Relaxed structures: I-4 Ni3P(110) on P213 CoSi(110)

2 cells of Ni3P(110) on 2 of CoSi(110), with [001] along [001]; the film is strained by +1.4% and −1.1% in the plane and +0.0% along its normal. The learned potential PET-MAD placed the film on the substrate, for up to three pairs of terminations. DFT then relaxed up to 6 Å on each side of the interface, with the rest of the substrate held and the rest of the film rigid, and the same atoms of each slab alone.

The interface (32 Co, 48 Ni, 16 P and 32 Si atoms), relaxed in r2SCAN+rVV10:
128
Lattice="4.3759 0 0 0 12.3769 0 0 0 38.4" pbc="T T F"
Si 2.651 6.063 7.152
Si 2.651 12.252 7.152
Si 1.74 3.649 7.71
Co 0.485 5.526 7.726
Si 1.74 9.838 7.71
Co 0.485 11.714 7.726
Co 3.889 3.165 8.369
Co 3.889 9.353 8.369
Co 1.746 1.526 8.54
Co 1.746 7.715 8.54
Si 3.974 1.011 9.045
Si 3.974 7.2 9.045
Co 2.652 5.308 9.287
Co 2.652 11.496 9.287
Si 0.41 4.651 9.798
Si 0.41 10.839 9.798
Si 2.595 3.07 10.162
Si 2.595 9.258 10.162
Si 1.777 0.593 10.734
Si 1.777 6.781 10.734
Co 0.465 2.43 10.758
Co 0.465 8.618 10.758
Co 3.909 0.003 11.406
Co 3.909 6.191 11.406
Co 1.726 4.641 11.654
Co 1.726 10.829 11.654
Co 2.651 2.203 12.293
Si 3.966 4.063 12.28
Co 2.651 8.391 12.293
Si 3.966 10.252 12.28
Si 0.41 1.547 12.857
Si 0.41 7.736 12.857
Si 2.598 0 13.245
Si 2.598 6.188 13.245
Si 1.775 3.67 13.847
Co 0.461 5.539 13.832
Si 1.776 9.861 13.833
Co 0.463 11.732 13.824
Co 3.914 3.094 14.491
Co 3.926 9.286 14.46
Co 1.722 1.546 14.732
Co 1.73 7.733 14.722
Si 3.967 0.967 15.372
Co 2.654 5.291 15.378
Si 3.97 7.152 15.37
Co 2.638 11.48 15.366
Si 0.414 10.854 15.95
Si 0.416 4.653 15.96
Si 2.606 9.296 16.308
Si 2.585 3.079 16.372
Co 0.447 2.451 16.924
Co 0.473 8.635 16.864
Si 1.787 0.542 16.995
Si 1.814 6.747 16.985
Co 3.935 12.371 17.497
Co 3.936 6.206 17.57
Co 1.692 4.627 17.803
Co 1.709 10.776 17.814
Si 3.906 4.128 18.433
Co 2.674 8.421 18.358
Co 2.64 2.158 18.462
Si 3.97 10.338 18.491
Si 0.48 7.75 18.928
Si 0.39 1.421 18.977
Ni 2.839 12.114 19.779
Ni 0.394 5.696 20.087
Ni 1.337 9.627 20.152
Ni 3.796 3.289 20.526
P 1.608 4.02 20.747
Ni 1.528 1.804 20.819
Ni 3.511 8.062 20.753
P 3.513 10.311 20.896
P 3.607 1.212 21.316
P 1.364 7.547 21.254
Ni 0.57 11.874 21.469
Ni 2.609 5.749 21.58
Ni 0.339 9.354 22.483
Ni 2.554 3.171 22.597
Ni 0.338 4.427 22.573
Ni 2.417 10.583 22.721
Ni 2.471 0.572 23.046
Ni 0.294 6.766 22.987
Ni 0.334 1.811 23.108
Ni 2.528 7.979 23.117
Ni 0.364 11.589 23.935
Ni 2.581 5.398 23.98
P 1.343 3.553 24.318
P 3.567 9.702 24.317
P 3.709 0.88 24.886
Ni 3.527 3.142 24.899
P 1.516 7.068 24.87
Ni 1.33 9.329 24.876
Ni 0.324 5.28 25.237
Ni 2.509 11.461 25.236
Ni 1.531 1.471 25.27
Ni 3.729 7.642 25.27
Ni 1.537 3.533 26.587
Ni 2.508 5.913 26.638
Ni 3.725 9.721 26.587
Ni 0.32 12.101 26.638
Ni 3.525 1.863 26.961
P 3.697 4.115 26.989
Ni 1.337 8.051 26.961
P 1.51 10.304 26.989
P 1.343 1.476 27.529
P 3.531 7.665 27.529
Ni 0.386 5.794 27.854
Ni 2.574 11.983 27.854
Ni 0.314 3.202 28.755
Ni 2.502 9.391 28.755
Ni 2.502 4.394 28.877
Ni 0.314 10.582 28.877
Ni 0.307 0.594 29.188
Ni 2.495 6.783 29.188
Ni 2.525 1.824 29.257
Ni 0.337 8.012 29.257
Ni 0.422 5.481 30.248
Ni 2.61 11.67 30.248
P 3.633 3.651 30.705
P 1.445 9.839 30.705
Ni 1.421 3.139 31.031
Ni 3.609 9.327 31.031
P 1.521 0.975 31.15
P 3.709 7.163 31.15
Ni 3.713 1.576 31.323
Ni 2.53 5.396 31.254
Ni 1.525 7.764 31.323
Ni 0.342 11.584 31.254

The strained slab of I-4 Ni3P(110) alone (48 Ni and 16 P atoms), relaxed in r2SCAN+rVV10:
64
Lattice="4.3759 0 0 0 12.3769 0 0 0 24" pbc="T T F"
Ni 3.701 3.432 6.6
Ni 1.512 9.62 6.599
Ni 0.344 5.819 6.669
Ni 2.532 12.007 6.668
P 1.516 4.054 6.757
P 3.704 10.242 6.756
Ni 1.427 1.896 6.899
Ni 3.614 8.085 6.899
P 3.645 1.361 7.206
P 1.457 7.55 7.207
Ni 2.624 5.727 7.66
Ni 0.436 11.915 7.659
Ni 2.526 3.193 8.659
Ni 0.307 4.41 8.727
Ni 0.338 9.381 8.658
Ni 2.495 10.598 8.726
Ni 2.505 0.611 9.037
Ni 0.317 6.8 9.038
Ni 0.325 1.825 9.154
Ni 2.513 8.013 9.154
Ni 2.594 5.425 10.06
Ni 0.406 11.614 10.059
P 1.365 3.563 10.396
P 3.553 9.752 10.396
P 3.705 0.908 10.914
P 1.517 7.097 10.914
Ni 3.54 3.164 10.964
Ni 1.352 9.352 10.964
Ni 1.544 1.472 11.314
Ni 0.339 5.301 11.328
Ni 3.732 7.66 11.314
Ni 2.527 11.49 11.327
Ni 1.546 3.539 12.649
Ni 3.734 9.728 12.649
Ni 2.517 5.92 12.699
Ni 0.329 12.108 12.699
Ni 3.534 1.869 13.022
P 3.707 4.122 13.05
Ni 1.346 8.058 13.022
P 1.518 10.31 13.05
P 1.352 1.483 13.59
P 3.54 7.672 13.59
Ni 0.395 5.801 13.915
Ni 2.583 11.989 13.915
Ni 0.323 3.209 14.816
Ni 2.511 9.398 14.816
Ni 2.511 4.401 14.938
Ni 0.323 10.589 14.938
Ni 0.316 0.601 15.249
Ni 2.504 6.789 15.249
Ni 2.534 1.831 15.318
Ni 0.346 8.019 15.318
Ni 0.431 5.488 16.309
Ni 2.619 11.677 16.309
P 3.642 3.658 16.766
P 1.454 9.846 16.766
Ni 1.43 3.146 17.092
Ni 3.618 9.334 17.092
P 1.53 0.982 17.212
P 3.718 7.17 17.212
Ni 2.539 5.403 17.316
Ni 0.351 11.591 17.316
Ni 3.721 1.583 17.384
Ni 1.534 7.771 17.384
